Relaxed structures from a DFT study of OH adsorbed on Al-terminated γ-TiAl(110)

They can include metastable forms and reference structures, such as a clean host or a free molecule. Learned potentials proposed many of the starting structures, and made any amorphous part.

A slab (Al48HOTi36), relaxed in rev-vdW-DF2 with the first 48 atoms held:
86
Lattice="12.1905 0 0 -4.0635 11.2331 0 0 0 22.5" pbc="T T F"
Al 0 1.404 6
Al 4.064 1.404 6
Al 8.127 1.404 6
Al 0 4.212 6
Al 4.064 4.212 6
Al 8.127 4.212 6
Al 0 7.021 6
Al 4.064 7.021 6
Al 8.127 7.021 6
Al 0 9.829 6
Al 4.064 9.829 6
Al 8.127 9.829 6
Ti 2.032 0 7.404
Ti 6.095 0 7.404
Ti 10.159 0 7.404
Ti 2.032 2.808 7.404
Ti 6.095 2.808 7.404
Ti 10.159 2.808 7.404
Ti -2.032 5.617 7.404
Ti 2.032 5.617 7.404
Ti 6.095 5.617 7.404
Ti -2.032 8.425 7.404
Ti 2.032 8.425 7.404
Ti 6.095 8.425 7.404
Al 0 1.404 8.808
Al 4.064 1.404 8.808
Al 8.127 1.404 8.808
Al 0 4.212 8.808
Al 4.064 4.212 8.808
Al 8.127 4.212 8.808
Al 0 7.021 8.808
Al 4.064 7.021 8.808
Al 8.127 7.021 8.808
Al 0 9.829 8.808
Al 4.064 9.829 8.808
Al 8.127 9.829 8.808
Ti 2.032 0 10.212
Ti 6.095 0 10.212
Ti 10.159 0 10.212
Ti 2.032 2.808 10.212
Ti 6.095 2.808 10.212
Ti 10.159 2.808 10.212
Ti -2.032 5.617 10.212
Ti 2.032 5.617 10.212
Ti 6.095 5.617 10.212
Ti -2.032 8.425 10.212
Ti 2.032 8.425 10.212
Ti 6.095 8.425 10.212
Al 0 1.414 11.644
Al 4.065 1.397 11.633
Al 8.127 1.405 11.633
Al 0.008 4.225 11.649
Al 4.072 4.207 11.624
Al 8.115 4.202 11.622
Al 0.004 7.008 11.65
Al 4.073 7.026 11.623
Al 8.114 7.031 11.622
Al -0.001 9.817 11.644
Al 4.066 9.834 11.632
Al 8.124 9.834 11.636
Ti 6.098 0.005 13.046
Ti 10.153 0.002 13.048
Ti 2.041 2.799 13.042
Ti 6.09 2.804 13.044
Ti 2.105 5.617 12.98
Ti 6.103 5.617 13.048
Ti 10.077 5.617 12.976
Ti 2.042 8.43 13.041
Ti 6.092 8.431 13.044
Ti -2.034 11.227 13.046
Ti 10.152 2.813 13.058
Ti -2.043 8.424 13.06
Al 0.011 1.39 14.373
Al 4.066 1.402 14.368
Al 8.122 1.405 14.366
Al -0.029 4.148 14.406
Al 4.054 4.212 14.369
Al 8.126 4.21 14.367
Al 4.056 7.021 14.366
Al 8.124 7.023 14.37
Al -0.031 7.087 14.405
Al 0.008 9.841 14.373
Al 4.067 9.832 14.366
Al 8.118 9.832 14.368
O 0.268 5.618 15.582
H 1.149 5.619 16.015

A slab (Al48HOTi36), relaxed in rev-vdW-DF2 with the first 48 atoms held:
86
Lattice="12.1905 0 0 -4.0635 11.2331 0 0 0 22.5" pbc="T T F"
Al 0 1.404 6
Al 4.064 1.404 6
Al 8.127 1.404 6
Al 0 4.212 6
Al 4.064 4.212 6
Al 8.127 4.212 6
Al 0 7.021 6
Al 4.064 7.021 6
Al 8.127 7.021 6
Al 0 9.829 6
Al 4.064 9.829 6
Al 8.127 9.829 6
Ti 2.032 0 7.404
Ti 6.095 0 7.404
Ti 10.159 0 7.404
Ti 2.032 2.808 7.404
Ti 6.095 2.808 7.404
Ti 10.159 2.808 7.404
Ti -2.032 5.617 7.404
Ti 2.032 5.617 7.404
Ti 6.095 5.617 7.404
Ti -2.032 8.425 7.404
Ti 2.032 8.425 7.404
Ti 6.095 8.425 7.404
Al 0 1.404 8.808
Al 4.064 1.404 8.808
Al 8.127 1.404 8.808
Al 0 4.212 8.808
Al 4.064 4.212 8.808
Al 8.127 4.212 8.808
Al 0 7.021 8.808
Al 4.064 7.021 8.808
Al 8.127 7.021 8.808
Al 0 9.829 8.808
Al 4.064 9.829 8.808
Al 8.127 9.829 8.808
Ti 2.032 0 10.212
Ti 6.095 0 10.212
Ti 10.159 0 10.212
Ti 2.032 2.808 10.212
Ti 6.095 2.808 10.212
Ti 10.159 2.808 10.212
Ti -2.032 5.617 10.212
Ti 2.032 5.617 10.212
Ti 6.095 5.617 10.212
Ti -2.032 8.425 10.212
Ti 2.032 8.425 10.212
Ti 6.095 8.425 10.212
Al 0.008 1.417 11.649
Al 4.071 1.399 11.624
Al 8.115 1.394 11.622
Al 4.072 4.218 11.623
Al 8.114 4.223 11.622
Al -0.001 7.009 11.644
Al 4.066 7.026 11.632
Al 8.124 7.025 11.636
Al 0.001 9.822 11.634
Al 4.063 9.83 11.634
Al 8.127 9.839 11.644
Al 0.004 4.2 11.65
Ti 2.105 2.81 12.981
Ti 6.103 2.808 13.047
Ti 10.076 2.808 12.978
Ti 2.042 5.622 13.042
Ti 6.092 5.623 13.045
Ti -2.035 8.418 13.046
Ti 2.033 8.43 13.047
Ti 6.09 8.427 13.049
Ti -2.023 11.224 13.042
Ti 2.026 11.229 13.045
Ti 10.152 0.005 13.059
Ti 10.147 5.615 13.061
Al -0.031 1.338 14.405
Al 4.054 1.404 14.37
Al 8.125 1.401 14.368
Al 4.056 4.213 14.367
Al 8.124 4.215 14.37
Al -0.033 4.28 14.404
Al 0.008 7.032 14.373
Al 4.067 7.024 14.367
Al 8.118 7.023 14.369
Al 0.002 9.826 14.368
Al 4.058 9.83 14.367
Al 8.139 9.815 14.374
O 0.274 2.809 15.578
H 1.161 2.81 16

A slab (Al48HOTi36), relaxed in rev-vdW-DF2 with the first 48 atoms held:
86
Lattice="12.1905 0 0 -4.0635 11.2331 0 0 0 22.5" pbc="T T F"
Al 0 1.404 6
Al 4.064 1.404 6
Al 8.127 1.404 6
Al 0 4.212 6
Al 4.064 4.212 6
Al 8.127 4.212 6
Al 0 7.021 6
Al 4.064 7.021 6
Al 8.127 7.021 6
Al 0 9.829 6
Al 4.064 9.829 6
Al 8.127 9.829 6
Ti 2.032 0 7.404
Ti 6.095 0 7.404
Ti 10.159 0 7.404
Ti 2.032 2.808 7.404
Ti 6.095 2.808 7.404
Ti 10.159 2.808 7.404
Ti -2.032 5.617 7.404
Ti 2.032 5.617 7.404
Ti 6.095 5.617 7.404
Ti -2.032 8.425 7.404
Ti 2.032 8.425 7.404
Ti 6.095 8.425 7.404
Al 0 1.404 8.808
Al 4.064 1.404 8.808
Al 8.127 1.404 8.808
Al 0 4.212 8.808
Al 4.064 4.212 8.808
Al 8.127 4.212 8.808
Al 0 7.021 8.808
Al 4.064 7.021 8.808
Al 8.127 7.021 8.808
Al 0 9.829 8.808
Al 4.064 9.829 8.808
Al 8.127 9.829 8.808
Ti 2.032 0 10.212
Ti 6.095 0 10.212
Ti 10.159 0 10.212
Ti 2.032 2.808 10.212
Ti 6.095 2.808 10.212
Ti 10.159 2.808 10.212
Ti -2.032 5.617 10.212
Ti 2.032 5.617 10.212
Ti 6.095 5.617 10.212
Ti -2.032 8.425 10.212
Ti 2.032 8.425 10.212
Ti 6.095 8.425 10.212
Al -0.025 1.404 11.602
Al 0 4.237 11.608
Al 8.132 4.204 11.642
Al 4.062 7.009 11.639
Al 8.127 6.997 11.629
Al 0.019 7.056 11.63
Al 4.069 9.831 11.64
Al 8.114 9.804 11.608
Al 4.059 1.403 11.677
Al 8.155 1.406 11.655
Al 4.063 4.192 11.651
Al 0.014 9.857 11.654
Ti 1.922 2.82 12.998
Ti 10.191 2.849 13.034
Ti 2.017 5.638 13.044
Ti -1.973 5.66 13.008
Ti -2.043 8.442 13.037
Ti 6.116 8.362 13.009
Ti -2.154 11.219 13
Ti 6.118 11.195 13.029
Ti 6.147 0.051 13.144
Ti 6.123 2.763 13.14
Ti 6.085 5.539 13.079
Ti 2.056 8.49 13.08
Al 8.142 7.001 14.348
Al -0.033 1.404 14.356
Al 3.748 1.399 14.371
Al 4.003 4.159 14.369
Al -0.007 4.251 14.359
Al 8.258 4.26 14.363
Al 4.072 6.992 14.364
Al 0.01 7.075 14.365
Al 4.197 9.778 14.372
Al 8.096 9.789 14.356
Al -0.036 9.893 14.363
Al 8.568 1.407 14.559
O 6.705 1.415 14.753
H 6.204 1.409 15.587
